Relaxed structures from a DFT study of these cases:
- an O vacancy with added NH near the interface of amorphous Al2O3 on amorphous InGaZnO4
- an O vacancy near the interface of amorphous Al2O3 on amorphous InGaZnO4

They can include metastable forms and reference structures, such as a clean host or a free molecule. Learned potentials proposed many of the starting structures, and made any amorphous part.

A periodic cell (Al52Ga20HIn20NO157Zn20, charge +1, net moment 1 μB), relaxed in r2SCAN:
271
Lattice="11 0 0 0 11 0 0 0 25.6374" pbc="T T T"
O 7.574 9.488 0.224
O 0.28 9.924 0.236
Ga 8.294 3.759 0.318
In 2.572 3.961 0.498
O 5.699 7.188 0.649
Zn 6.961 0.263 0.697
Zn 3.562 0.552 0.699
Ga 5.693 5.306 1.075
O 8.964 5.338 1.091
In 3.577 7.521 1.085
O 1.391 7.728 1.142
In 9.412 9.099 1.054
O 5.86 3.242 1.173
In 10.946 6.154 1.183
O 3.839 5.392 1.328
O 3.093 2.22 1.646
O 9.09 2.671 1.607
Zn 10.993 2.904 1.647
O 3.342 9.822 1.603
O 0.412 0.979 1.743
Zn 1.464 9.656 1.841
O 0.929 4.487 2.186
O 5.818 0.302 2.354
O 8.779 10.623 2.446
O 9.636 7.557 2.54
Ga 5.787 2.135 2.572
O 6.393 5.572 2.861
Zn 8.441 5.828 2.946
Ga 10.353 0.32 3.077
O 4.295 7.709 3.091
Ga 2.84 2.047 3.441
Zn 8.848 2.901 3.504
O 0.384 9.745 3.489
In 4.266 9.894 3.495
O 1.037 6.73 3.719
O 7.154 2.115 3.817
O 4.59 2.711 3.889
Zn 4.97 4.722 3.961
Ga 1.329 4.888 3.979
Ga 10.723 8 3.978
In 7.364 10.941 4.119
O 2.913 0.389 4.174
O 9.356 4.574 4.251
Zn 2.861 7.137 4.265
In 6.035 7.34 4.281
O 1.62 3.023 4.355
O 10.093 1.486 4.476
O 6.017 9.406 4.473
O 3.194 5.209 4.579
O 7.929 6.92 4.996
Zn 1.588 10.221 5.015
O 2.94 8.859 5.111
Ga 5.722 2.457 5.488
O 6.168 4.267 5.516
O 8.753 10.077 5.462
Zn 0.122 2.962 5.65
O 10.651 8.155 5.782
O 6.593 0.927 5.934
O 0.84 4.919 5.91
In 8.272 5.013 5.948
O 5.058 6.853 6.116
In 2.785 4.083 6.403
In 9.752 0.565 6.462
O 4.149 2.372 6.585
In 8.653 8.261 6.581
Zn 0.274 6.548 6.729
O 0.806 10.777 6.706
In 3.869 8.319 6.909
O 9.723 2.646 7.023
Zn 2.743 0.958 7.053
O 1.495 2.531 7.156
Zn 5.648 5.414 7.341
O 4.14 10.428 7.279
O 9.389 6.326 7.385
O 1.742 7.697 7.579
In 6.341 10.843 7.647
O 7.414 4.443 7.775
O 7.03 8.84 7.793
Ga 0.791 9.298 7.834
O 8.42 0.436 8.126
O 4.01 4.543 8.052
In 8.071 2.57 8.487
Ga 4.408 2.727 8.537
O 6.069 1.883 8.633
O 10.096 9.075 8.587
In 0.233 3.063 8.77
Zn 8.503 5.536 9.003
O 4.179 8.356 9.022
O 3.313 1.189 9.102
O 5.936 6.133 9.249
Ga 3.859 10.257 9.179
O 1.935 9.786 9.293
Zn 2.261 7.672 9.547
O 10.906 1.164 9.58
O 9.415 3.831 9.621
In 6.281 8.17 9.632
O 5.67 10.405 9.813
O 1.754 3.891 9.907
In 9.328 10.932 9.959
Zn 1.613 0.526 10.067
Ga 9.973 7.913 10.077
O 8.311 7.076 10.217
Ga 4.678 5.276 10.268
O 0.494 6.966 10.311
O 4.555 3.406 10.37
Zn 6.096 1.291 10.541
O 8.05 1.521 10.591
O 3.2 6.424 10.713
Ga 2.878 2.968 11.14
O 9.743 9.369 11.266
In 1.295 5.378 11.452
O 2.18 1.36 11.673
In 9.225 2.874 11.657
O 3.351 9.333 11.815
Zn 7.476 6.294 11.922
O 5.879 8.484 11.95
O 0.042 3.696 12.037
O 5.424 5.916 11.974
Ga 4.216 7.503 11.95
O 5.208 1.198 12.223
Zn 4.984 10.311 12.323
O 8.118 4.538 12.4
O 2.826 4.217 12.466
O 10.117 1.155 12.771
Ga 0.957 1.209 13.025
Ga 9.769 8.875 13.04
O 8.259 7.718 13.19
Ga 2.269 9.093 13.314
Zn 4.289 4.928 13.401
O 0.523 8.245 13.392
O 3.274 7.329 13.499
O 0.743 5.602 13.555
Ga 5.87 1.996 13.693
Al 0.273 3.947 13.766
Ga 6.661 8.44 13.761
O 7.735 2.221 13.856
O 5.769 3.811 13.949
O 1.481 10.708 13.923
Al 7.577 4.061 14.015
O 6.227 10.196 14.063
O 1.148 2.537 14.248
H 9.596 5.114 14.446
O 9.459 9.895 14.515
N 9.554 4.097 14.559
Al 0.638 6.941 14.609
In 9.238 0.995 14.73
O 7.384 5.568 15.021
O 3.079 9.215 15.099
O 5.716 7.622 15.234
Al 3.624 7.504 15.323
O 5.28 1.446 15.392
O 4.1 5.691 15.351
O 10.138 7.173 15.518
O 1.942 6.769 15.74
Al 1.909 10.408 15.674
Al 6.149 10.923 15.674
O 3.035 3.403 15.869
Al 5.785 5.711 15.862
Al 1.366 2.509 16.04
Al 9.812 8.936 15.966
Al 2.438 5.057 16.103
Al 8.548 6.495 16.081
O 7.805 0.26 16.214
O 10.469 1.922 16.229
O 0.625 4.25 16.171
O 2.18 0.984 16.319
Al 4.562 2.757 16.435
O 8.179 8.267 16.351
O 0.408 9.638 16.387
Al 9.846 3.555 16.708
O 5.728 4.1 16.783
O 5.491 9.757 16.806
Al 6.503 8.253 16.936
O 8.91 5.098 17.131
O 8.078 2.768 17.183
O 6.692 6.41 17.342
O 3.949 7.651 17.296
Al 7.284 4.264 17.612
O 2.68 10.14 17.685
Al 7.901 1.119 17.761
O 4.254 1.92 17.942
O 2.522 5.209 17.87
Al 4.154 9.303 17.858
O 1.472 2.554 18.082
Al 0.935 9.565 18.113
Al 2.59 1.035 18.16
Al 2.731 6.872 18.355
O 10.262 3.465 18.526
O 6.479 0.536 18.641
Al 1.154 4.301 18.638
O 1.357 7.922 18.561
O 10.19 9.078 18.646
O 9.336 0.805 18.747
O 6.752 8.506 18.71
Al 10.884 1.793 18.811
O 0.856 0.2 18.875
O 0.088 5.711 18.883
Al 7.201 6.79 19.14
O 7.475 4.705 19.313
Al 9.438 5.016 19.259
O 8.934 6.802 19.322
Al 10.688 7.411 19.295
Al 5.097 1.497 19.48
O 4.542 9.331 19.63
Al 9.475 10.301 19.693
Al 6.373 9.966 19.798
O 3.31 0.861 19.902
O 3.457 6.737 19.961
O 1.875 4.238 20.347
O 5.945 6.369 20.322
O 0.446 1.909 20.534
O 5.978 2.788 20.453
O 7.978 10.197 20.526
Al 0.985 0.177 20.77
Al 6.144 4.608 20.786
Al 4.848 7.75 20.752
O 5.552 0.337 20.877
O 2.053 9.727 20.856
O 9.774 4.685 20.975
O 0.104 7.443 21.019
Al 3.749 10.442 20.97
Al 2.951 5.47 21.07
O 10.429 10.395 21.126
O 6.212 8.759 21.447
Al 1.323 3.015 21.515
O 4.378 4.563 21.632
Al 6.591 1.645 21.826
Al 1.658 8.157 21.792
Al 0.064 5.768 21.854
O 3.625 8.262 22.011
Al 7.585 9.611 22.15
O 1.842 6.281 22.176
O 8.256 2.337 22.257
O 7.179 4.859 22.294
Al 8.851 4.187 22.411
O 2.706 2.45 22.516
O 1.023 0.437 22.575
O 0.475 4.005 22.665
O 3.873 10.927 22.775
Al 4.151 3.375 22.93
Al 10.603 10.237 22.908
O 6.975 0.098 23.01
O 9.053 9.076 23.007
O 5.613 2.399 23.132
O 9.782 5.934 23.114
Al 2.487 0.854 23.337
O 0.754 8.837 23.286
O 5.019 6.435 23.581
Al 4.147 7.91 23.641
Al 6.574 5.764 23.708
Al 9.277 7.461 23.78
Al 5.349 10.829 23.765
Al 8.707 1.727 23.88
O 9.999 0.538 24.2
O 9.316 3.542 24.203
O 7.574 7.167 24.196
O 5.365 9.12 24.254
Al 0.097 3.957 24.351
O 4.066 3.489 24.693
O 2.831 8.051 24.772
O 2.159 0.551 24.996
Al 5.719 2.652 25.026
Al 1.046 8.393 25.025
O 6.696 4.609 25.088
O 5.202 0.819 25.243
O 7.506 1.957 25.187
O 0.994 5.173 25.228
O 10.263 7.67 25.246
Al 6.563 8.227 25.209
O 0.589 2.593 25.35
Al 0.449 0.759 25.513

A periodic cell (Al52Ga20HIn20NO157Zn20, charge +2), relaxed in r2SCAN:
271
Lattice="11 0 0 0 11 0 0 0 25.6374" pbc="T T T"
O 7.564 9.475 0.231
O 0.275 9.906 0.227
Ga 8.29 3.741 0.279
In 2.567 3.951 0.5
Zn 6.943 0.245 0.705
Zn 3.541 0.548 0.697
O 5.697 7.172 0.669
In 9.407 9.095 1.043
Ga 5.681 5.287 1.079
O 8.964 5.311 1.086
In 3.57 7.509 1.096
O 5.819 3.23 1.17
In 10.949 6.137 1.179
O 1.385 7.719 1.154
O 3.829 5.38 1.343
O 9.096 2.701 1.608
Zn 0.01 2.884 1.637
O 3.335 9.823 1.616
O 0.392 0.959 1.73
O 3.07 2.205 1.662
Zn 1.456 9.657 1.835
O 0.925 4.473 2.188
O 5.816 0.302 2.377
O 8.765 10.633 2.429
O 9.627 7.546 2.522
Ga 5.773 2.137 2.575
O 6.384 5.551 2.868
Zn 8.428 5.832 2.934
Ga 10.343 0.307 3.076
O 4.288 7.702 3.098
Ga 2.828 2.036 3.457
Zn 8.853 2.89 3.506
O 0.378 9.739 3.485
In 4.245 9.894 3.511
O 1.025 6.715 3.714
O 7.143 2.144 3.82
O 4.58 2.714 3.899
Zn 4.952 4.724 3.952
Ga 1.314 4.878 3.985
Ga 10.716 7.991 3.953
In 7.344 10.939 4.099
O 2.896 0.388 4.216
O 9.376 4.573 4.221
Zn 2.847 7.127 4.252
In 6.024 7.339 4.281
O 1.612 3.023 4.366
O 10.097 1.489 4.466
O 5.999 9.404 4.486
O 3.186 5.205 4.588
O 7.93 6.912 4.954
Zn 1.559 10.198 5.039
O 2.918 8.845 5.1
O 8.758 10.082 5.416
Ga 5.72 2.462 5.482
O 6.158 4.283 5.54
Zn 0.145 2.956 5.665
O 10.646 8.159 5.755
O 6.587 0.93 5.915
O 0.848 4.933 5.932
In 8.32 5.025 5.922
O 5.043 6.838 6.115
In 9.753 0.557 6.436
In 2.795 4.11 6.423
In 8.656 8.264 6.529
O 4.157 2.403 6.598
Zn 0.293 6.584 6.729
O 0.795 10.776 6.734
In 3.853 8.327 6.892
O 9.747 2.643 7.018
Zn 2.748 0.957 7.053
O 1.524 2.55 7.176
Zn 5.686 5.396 7.305
O 9.398 6.336 7.341
O 4.11 10.435 7.273
O 1.719 7.738 7.598
In 6.338 10.844 7.614
O 7.466 4.465 7.749
O 7.019 8.833 7.69
Ga 0.79 9.342 7.925
O 8.435 0.434 8.1
O 4.029 4.557 8.103
In 8.096 2.572 8.457
Ga 4.417 2.7 8.54
O 6.098 1.914 8.612
O 10.107 9.085 8.675
In 0.245 3.058 8.772
Zn 8.553 5.589 8.987
O 4.176 8.339 8.983
O 3.321 1.188 9.109
O 5.971 6.101 9.194
Ga 3.871 10.243 9.195
O 1.952 9.796 9.372
In 6.315 8.166 9.524
O 10.964 1.175 9.596
O 9.428 3.862 9.6
Zn 2.253 7.66 9.551
O 5.704 10.427 9.706
In 9.387 10.921 9.918
O 1.714 3.905 9.974
Zn 1.664 0.56 10.136
Ga 4.624 5.261 10.129
O 8.363 7.107 10.208
O 0.504 6.948 10.338
Ga 10.013 7.971 10.256
O 4.569 3.386 10.368
Zn 6.122 1.258 10.496
O 8.094 1.515 10.551
O 3.197 6.414 10.685
Ga 2.92 3.022 11.15
O 9.938 9.498 11.354
In 1.264 5.359 11.488
In 9.097 2.959 11.608
O 5.997 8.32 11.617
O 2.265 1.424 11.732
Zn 7.283 6.349 11.826
O 3.555 9.381 11.787
O 5.37 5.796 11.898
Ga 4.317 7.477 11.868
O 5.387 1.033 12.222
O 10.956 3.51 12.167
Zn 5.359 10.105 12.321
O 8.113 4.66 12.369
O 2.829 4.252 12.507
O 10.279 0.858 12.84
Ga 1.035 1.476 13.063
Ga 10.639 9.937 13.057
O 8.107 7.634 13.151
O 0.757 8.386 13.331
Ga 2.521 9.132 13.287
Zn 4.357 4.908 13.42
O 0.539 5.664 13.461
H 8.951 7.35 13.525
O 3.458 7.366 13.476
Ga 5.977 1.957 13.643
O 7.87 2.226 13.696
O 1.425 10.75 13.845
O 5.85 3.761 13.893
Al 10.973 4.055 13.862
Al 7.665 4.096 13.999
O 6.317 10.089 14.137
O 1.014 2.718 14.361
Ga 7.108 8.472 14.431
Al 0.688 7.039 14.483
O 9.482 9.913 14.492
In 9.245 1.05 14.823
N 9.463 4.153 14.893
O 7.351 5.59 15.035
O 3.131 9.258 15.083
O 5.319 1.437 15.336
Al 3.696 7.509 15.321
O 4.144 5.675 15.352
O 10.119 7.187 15.368
O 5.701 7.6 15.397
O 1.968 6.744 15.616
Al 9.017 5.796 15.661
Al 1.904 10.397 15.654
Al 6.141 10.912 15.719
O 3.061 3.396 15.866
Al 9.774 8.904 15.919
Al 5.808 5.753 15.96
Al 1.375 2.542 16.121
Al 2.498 5.066 16.114
O 8.034 8.478 16.131
O 7.785 0.344 16.229
O 2.174 0.984 16.258
O 0.41 9.577 16.331
O 10.492 1.869 16.359
Al 4.598 2.744 16.403
O 0.712 4.272 16.451
Al 9.769 3.489 16.758
O 5.741 4.085 16.782
O 5.515 9.748 16.876
Al 6.528 8.195 17.054
O 8.045 2.793 17.291
O 8.9 5.122 17.29
O 3.891 7.676 17.296
O 6.58 6.379 17.509
O 2.662 10.14 17.645
Al 7.247 4.32 17.685
Al 7.888 1.133 17.814
O 4.282 1.87 17.893
O 2.583 5.239 17.882
Al 4.139 9.312 17.867
Al 2.609 1.011 18.131
O 1.507 2.501 18.105
Al 0.906 9.547 18.073
Al 2.731 6.89 18.386
Al 1.125 4.302 18.491
O 10.275 3.439 18.565
O 1.34 7.926 18.571
O 10.144 9.047 18.59
O 6.482 0.52 18.679
O 9.328 0.781 18.77
Al 10.89 1.76 18.799
O 6.847 8.509 18.781
O 0.84 0.152 18.869
O 0.087 5.718 18.891
Al 7.209 6.763 19.221
Al 9.438 4.996 19.268
Al 10.673 7.407 19.292
O 7.458 4.705 19.399
O 8.945 6.789 19.448
Al 5.093 1.489 19.469
O 4.556 9.317 19.637
Al 9.459 10.267 19.688
Al 6.385 9.964 19.83
O 3.328 0.843 19.867
O 3.456 6.75 19.982
O 1.847 4.234 20.293
O 5.941 6.378 20.406
O 0.444 1.857 20.535
O 5.947 2.781 20.459
O 7.983 10.218 20.573
Al 0.978 0.133 20.763
Al 6.129 4.6 20.814
Al 4.843 7.752 20.788
O 5.542 0.334 20.898
O 2.087 9.718 20.867
O 9.773 4.654 20.989
Al 2.937 5.436 21.026
O 0.13 7.419 21.019
Al 3.768 10.459 20.967
O 10.449 10.295 21.106
Al 1.321 3.005 21.465
O 6.197 8.78 21.485
O 4.353 4.551 21.64
Al 6.568 1.638 21.824
Al 1.691 8.158 21.808
Al 0.057 5.72 21.86
O 3.617 8.227 22.048
O 1.83 6.263 22.143
O 8.236 2.312 22.248
Al 7.583 9.611 22.181
O 7.167 4.829 22.321
Al 8.827 4.14 22.405
O 2.693 2.417 22.484
O 1.004 0.39 22.575
O 0.502 3.988 22.654
O 3.868 10.911 22.783
Al 4.125 3.349 22.925
Al 10.599 10.199 22.903
O 6.982 0.1 23.049
O 9.052 9.053 23.021
O 5.597 2.385 23.14
O 9.789 5.918 23.119
Al 2.468 0.832 23.325
O 0.754 8.801 23.288
O 5.014 6.414 23.626
Al 6.573 5.747 23.723
Al 4.149 7.892 23.671
Al 9.275 7.438 23.789
Al 5.341 10.815 23.778
Al 8.668 1.672 23.866
O 9.98 0.508 24.194
O 9.31 3.514 24.184
O 7.574 7.147 24.212
Al 0.094 3.933 24.334
O 5.359 9.108 24.275
O 4.041 3.467 24.69
O 2.824 8.031 24.788
O 2.148 0.539 24.989
Al 5.697 2.636 25.029
Al 1.041 8.373 25.032
O 6.691 4.595 25.102
O 7.498 1.952 25.199
O 0.986 5.15 25.223
Al 6.559 8.209 25.222
O 5.194 0.805 25.258
O 0.574 2.573 25.342
O 10.26 7.648 25.253
Al 0.433 0.741 25.495

A periodic cell (Al52Ga20HIn20NO157Zn20, charge +2), relaxed in r2SCAN:
271
Lattice="11 0 0 0 11 0 0 0 25.6374" pbc="T T T"
O 7.552 9.488 0.235
O 0.262 9.93 0.247
Ga 8.285 3.757 0.31
In 2.562 3.967 0.508
Zn 6.947 0.263 0.703
Zn 3.534 0.559 0.702
O 5.681 7.195 0.662
In 9.395 9.104 1.047
Ga 5.683 5.311 1.069
O 8.96 5.338 1.08
In 3.562 7.523 1.098
O 5.838 3.244 1.172
In 10.935 6.157 1.168
O 1.379 7.735 1.158
O 3.832 5.391 1.357
O 9.085 2.673 1.601
Zn 10.99 2.921 1.645
O 3.32 9.851 1.642
O 0.411 0.992 1.745
O 3.088 2.22 1.667
Zn 1.444 9.665 1.842
O 0.922 4.507 2.194
O 5.813 0.31 2.383
O 8.761 10.641 2.435
O 9.634 7.568 2.538
Ga 5.761 2.146 2.568
O 6.393 5.588 2.854
Zn 8.437 5.846 2.92
Ga 10.335 0.337 3.059
O 4.284 7.732 3.101
Ga 2.837 2.056 3.459
Zn 8.838 2.924 3.486
O 0.372 9.768 3.495
In 4.244 9.921 3.525
O 7.135 2.157 3.816
O 1.035 6.75 3.758
O 4.585 2.739 3.898
Zn 4.957 4.749 3.927
Ga 1.328 4.91 3.984
Ga 10.716 8.02 3.972
In 7.342 10.958 4.098
O 9.379 4.59 4.23
O 2.922 0.434 4.282
Zn 2.858 7.163 4.281
In 6.031 7.367 4.26
O 1.624 3.054 4.354
O 10.089 1.508 4.46
O 5.993 9.433 4.513
O 3.199 5.235 4.596
O 7.933 6.953 4.956
Zn 1.558 10.222 5.027
O 2.935 8.886 5.127
O 8.745 10.083 5.418
Ga 5.771 2.501 5.456
O 6.175 4.322 5.503
Zn 0.15 2.97 5.63
O 10.665 8.2 5.783
O 6.645 0.978 5.939
O 0.862 4.933 5.947
In 8.288 5.054 5.905
O 5.07 6.883 6.111
In 9.758 0.56 6.405
In 2.819 4.122 6.413
In 8.655 8.277 6.537
O 4.207 2.431 6.593
Zn 0.297 6.588 6.713
O 0.791 10.794 6.726
In 3.892 8.353 6.906
Zn 2.818 0.968 6.98
O 9.794 2.632 7.024
O 1.568 2.528 7.136
Zn 5.693 5.431 7.29
O 9.396 6.36 7.326
O 4.178 10.46 7.293
O 1.761 7.738 7.577
In 6.368 10.872 7.627
O 7.465 4.457 7.743
O 7.059 8.882 7.762
Ga 0.794 9.324 7.859
O 8.461 0.458 8.097
O 4.057 4.581 8.107
In 8.114 2.59 8.424
Ga 4.444 2.721 8.522
O 6.117 1.902 8.62
In 0.272 3.041 8.708
O 10.128 9.098 8.671
Zn 8.559 5.602 8.947
O 4.224 8.376 9.022
O 3.352 1.208 9.119
O 6.019 6.157 9.204
Ga 3.89 10.274 9.201
O 1.963 9.817 9.309
Zn 2.272 7.708 9.533
O 9.471 3.882 9.573
In 6.348 8.196 9.589
O 10.933 1.243 9.711
O 5.71 10.428 9.837
O 1.756 3.845 9.925
In 9.392 10.911 9.896
Zn 1.657 0.567 10.081
Ga 4.675 5.277 10.103
O 8.367 7.127 10.205
Ga 10.036 7.977 10.24
O 0.518 6.946 10.264
O 4.61 3.401 10.358
Zn 6.141 1.361 10.514
O 8.103 1.51 10.566
O 3.226 6.421 10.649
Ga 2.962 2.964 11.134
O 9.899 9.488 11.346
In 1.347 5.352 11.351
In 9.222 2.917 11.513
O 2.281 1.366 11.715
Zn 7.422 6.202 11.743
O 3.492 9.373 11.72
Ga 4.304 7.492 11.843
O 5.433 5.872 11.864
O 5.979 8.448 11.91
O 5.353 1.181 12.228
O 0.039 3.389 12.176
Zn 5.191 10.295 12.152
O 8.21 4.545 12.375
O 2.807 4.207 12.466
O 10.229 0.817 12.874
Ga 1.005 1.44 13.009
O 8.11 7.523 13.128
Ga 10.6 9.898 13.057
O 0.787 8.393 13.209
Zn 4.297 4.969 13.328
O 0.606 5.656 13.277
Ga 2.51 9.179 13.263
O 3.473 7.374 13.452
Ga 5.945 1.932 13.74
H 8.846 7.338 13.727
O 5.729 3.757 13.819
Al 0.168 4.053 13.804
Ga 6.643 8.406 13.772
Al 7.46 4.079 13.868
O 1.415 10.737 13.86
O 7.851 2.309 13.963
O 6.271 10.164 14.072
Al 0.752 7.012 14.315
O 1.029 2.623 14.355
O 9.463 9.859 14.516
In 9.248 0.964 14.874
O 7.52 5.363 15.085
O 3.147 9.256 15.056
O 10.256 7.197 15.201
O 5.811 7.533 15.244
N 10.09 4.418 15.288
O 4.182 5.667 15.315
Al 3.698 7.502 15.293
O 5.281 1.398 15.4
O 1.989 6.712 15.499
Al 1.917 10.375 15.687
Al 6.136 10.849 15.702
O 2.974 3.407 15.889
Al 5.862 5.682 15.888
Al 9.027 6.065 15.892
Al 9.835 8.81 15.885
Al 1.297 2.508 16.117
O 0.469 4.339 16.133
Al 2.571 5.108 16.057
O 7.779 0.234 16.263
O 2.137 0.975 16.292
O 10.434 1.878 16.401
Al 4.517 2.717 16.437
O 8.34 7.946 16.362
O 0.419 9.563 16.354
O 5.694 4.038 16.749
O 5.555 9.613 16.79
Al 9.627 3.446 16.886
Al 6.674 8.121 16.958
O 3.838 7.616 17.237
O 7.963 2.752 17.311
O 8.822 5.09 17.387
O 6.512 6.317 17.471
O 2.694 10.108 17.629
Al 7.163 4.306 17.718
Al 7.836 1.076 17.832
O 2.41 5.226 17.809
Al 4.173 9.239 17.826
O 4.213 1.882 17.939
O 1.444 2.575 18.049
Al 0.906 9.53 18.102
Al 2.562 0.996 18.153
Al 2.686 6.859 18.376
O 6.403 0.473 18.648
O 10.242 3.434 18.606
O 1.315 7.898 18.567
Al 1.096 4.301 18.684
O 6.816 8.481 18.724
O 10.175 9.064 18.67
O 0.862 0.183 18.833
O 9.298 0.776 18.778
Al 10.86 1.751 18.796
O 0.033 5.71 18.908
Al 7.17 6.76 19.217
Al 9.378 5.02 19.309
Al 10.634 7.405 19.347
O 7.398 4.676 19.428
Al 5.043 1.456 19.5
O 8.89 6.795 19.481
O 4.53 9.274 19.608
Al 9.437 10.269 19.717
Al 6.352 9.916 19.816
O 3.275 0.817 19.897
O 3.426 6.702 19.961
O 1.862 4.223 20.349
O 5.902 6.359 20.391
O 0.462 1.879 20.508
O 5.918 2.746 20.473
O 7.945 10.208 20.556
Al 0.982 0.151 20.763
Al 6.1 4.583 20.832
Al 4.814 7.728 20.77
O 5.506 0.293 20.891
O 2.036 9.698 20.85
O 9.76 4.654 21.012
Al 3.734 10.402 20.979
Al 2.928 5.452 21.095
O 0.091 7.428 21.054
O 10.422 10.377 21.123
O 6.186 8.748 21.449
Al 1.308 2.987 21.517
O 4.348 4.545 21.66
Al 6.555 1.612 21.837
Al 1.636 8.142 21.811
Al 0.046 5.748 21.884
O 3.602 8.25 22.02
O 1.829 6.267 22.199
Al 7.556 9.597 22.171
O 8.221 2.314 22.264
O 7.147 4.833 22.33
Al 8.812 4.155 22.424
O 2.693 2.423 22.514
O 1.004 0.427 22.568
O 0.486 3.989 22.672
O 3.845 10.899 22.789
Al 4.125 3.35 22.947
Al 10.586 10.231 22.909
O 6.946 0.084 23.027
O 9.037 9.07 23.013
O 5.583 2.37 23.15
O 9.777 5.916 23.151
Al 2.465 0.834 23.338
O 0.743 8.839 23.298
O 4.995 6.43 23.607
Al 6.555 5.765 23.722
Al 4.128 7.906 23.655
Al 9.264 7.454 23.787
Al 5.321 10.822 23.781
Al 8.682 1.709 23.885
O 9.984 0.532 24.204
O 9.301 3.522 24.201
O 7.558 7.17 24.201
O 5.347 9.114 24.261
Al 0.082 3.959 24.35
O 4.047 3.48 24.708
O 2.817 8.062 24.791
O 2.137 0.547 24.999
Al 5.698 2.638 25.036
Al 1.032 8.401 25.035
O 6.688 4.617 25.105
O 7.486 1.952 25.196
O 0.988 5.171 25.23
Al 6.546 8.226 25.216
O 5.183 0.808 25.265
O 10.252 7.675 25.252
O 0.577 2.598 25.356
Al 0.429 0.766 25.514
